Relaxed structures: Na2RhF6

One point defect at a time was put into Na2RhF6: F interstitial; Na interstitial; H interstitial. The perfect cell has 27 atoms. Its lattice was held, and the atoms relaxed.

Na2RhF6 (P-31m), spin-polarized, relaxed in r2SCAN (VASP):
{"group": "P-31m", "cell": {"a": 5.395, "c": 4.606}, "sites": [["F", "6k", 0, 0.2939, 0.263], ["Na", "2c", "1/3", "2/3", 0], ["Rh", "1b", 0, 0, 0.5]]}

Na2RhF6 (P-31m), spin-polarized, relaxed in PBEsol (Quantum ESPRESSO):
{"group": "P-31m", "cell": {"a": 5.483, "c": 4.611}, "sites": [["F", "6k", 0, 0.2893, 0.2644], ["Na", "2c", "1/3", "2/3", 0], ["Rh", "1b", 0, 0, 0.5]]}

A neutral F interstitial in Na2RhF6 (P-31m), 27-atom cell, spin-polarized, relaxed in r2SCAN (VASP):
28
Lattice="2.6976 -4.6724 -4.6063 -5.3952 0 -4.6063 2.6976 4.6724 -4.6063" pbc="T T T"
Rh 0.208 -0.3 -11.534
F -1.46 -0.046 -10.615
F 1.044 0.984 -10.398
F 0.636 -1.677 -10.306
Na -0.492 -3.302 -9.2
Na 2.619 -1.526 -9.21
Na -2.885 -1.247 -8.71
Na 2.918 1.663 -8.557
F -2.804 -3.658 -8.239
F -0.765 1.251 -8.179
F -0.835 -1.422 -7.864
F 1.609 -0.038 -7.864
F -0.815 4.111 -7.821
F -3.92 -2.181 -6.863
Rh -0.055 0.041 -6.886
F 3.071 -2.623 -5.961
F -1.711 0.122 -5.905
F 0.734 1.514 -5.918
F 0.952 -4.335 -5.682
F 0.621 -1.182 -5.589
F -4.651 -0.458 -5.538
Na 2.846 1.809 -5.161
Na -2.571 -1.736 -5.042
F -1.208 1.513 -3.479
F 2.04 3.13 -3.49
F 1.303 0.54 -3.373
F -0.842 -1.119 -3.156
Rh -0.235 0.463 -2.242

A neutral F interstitial in Na2RhF6 (P-31m), 27-atom cell, spin-polarized, relaxed in PBEsol (Quantum ESPRESSO):
28
Lattice="2.7413 -4.748 -4.6107 -5.4826 0 -4.6107 2.7413 4.748 -4.6107" pbc="T T T"
Rh 0.214 -0.33 -11.553
F -1.455 -0.039 -10.667
F 1.064 0.943 -10.416
F 0.621 -1.712 -10.318
Na -0.497 -3.374 -9.19
Na 2.642 -1.544 -9.223
Na -2.937 -1.243 -8.676
Na 2.987 1.692 -8.555
F -2.826 -3.737 -8.232
F -0.77 1.247 -8.19
F -0.829 -1.416 -7.86
F 1.608 -0.015 -7.86
F -0.858 4.122 -7.82
F -3.982 -2.214 -6.879
Rh -0.053 0.048 -6.89
F 3.084 -2.669 -5.967
F -1.704 0.11 -5.913
F 0.729 1.522 -5.931
F 0.983 -4.391 -5.688
F 0.631 -1.168 -5.59
F -4.727 -0.443 -5.551
Na 2.889 1.859 -5.198
Na -2.608 -1.803 -5.099
F -1.223 1.537 -3.479
F 2.072 3.187 -3.5
F 1.293 0.574 -3.366
F -0.83 -1.1 -3.121
Rh -0.242 0.49 -2.236

A neutral Na interstitial in Na2RhF6 (P-31m), 27-atom cell, spin-polarized, relaxed in r2SCAN (VASP):
{"group": "R32", "cell": {"a": 9.345, "c": 13.819}, "sites": [["F", "18f", 0.0889, 0.5247, 0.5824], ["F", "18f", 0.0972, 0.2351, 0.5792], ["F", "18f", 0.099, 0.2234, 0.2413], ["Na", "6c", 0, 0, 0.1414], ["Na", "6c", 0, 0, 0.347], ["Na", "9d", 0, 0.6662, 0], ["Rh", "9e", 0, 0.3332, 0.5]]}

A neutral Na interstitial in Na2RhF6 (P-31m), 27-atom cell, spin-polarized, relaxed in PBEsol (Quantum ESPRESSO):
{"group": "R32", "cell": {"a": 9.496, "c": 13.832}, "sites": [["F", "18f", 0.0881, 0.524, 0.5818], ["F", "18f", 0.0952, 0.2244, 0.2409], ["F", "18f", 0.0955, 0.5246, 0.2455], ["Na", "6c", 0, 0, 0.1399], ["Na", "6c", 0, 0, 0.3512], ["Na", "9d", 0, 0.6657, 0], ["Rh", "9e", 0, 0.3351, 0.5]]}

A neutral H interstitial in Na2RhF6 (P-31m), 27-atom cell, spin-polarized, relaxed in PBEsol (Quantum ESPRESSO):
{"group": "C2/m", "cell": {"a": 10.728, "b": 9.496, "c": 7.164, "beta": 99.33}, "sites": [["F", "4i", 0.0139, 0, 0.8423], ["F", "4i", 0.1645, 0.5, 0.5486], ["F", "4i", 0.1735, 0.5, 0.1234], ["F", "8j", 0.0335, 0.3548, 0.8259], ["F", "8j", 0.1297, 0.1442, 0.4953], ["F", "8j", 0.1949, 0.1436, 0.1422], ["H", "2a", 0, 0, 0], ["Na", "4h", 0, 0.3377, 0.5], ["Na", "8j", 0.1786, 0.1712, 0.8164], ["Rh", "2b", 0, 0.5, 0], ["Rh", "4i", 0.1644, 0, 0.3192]]}
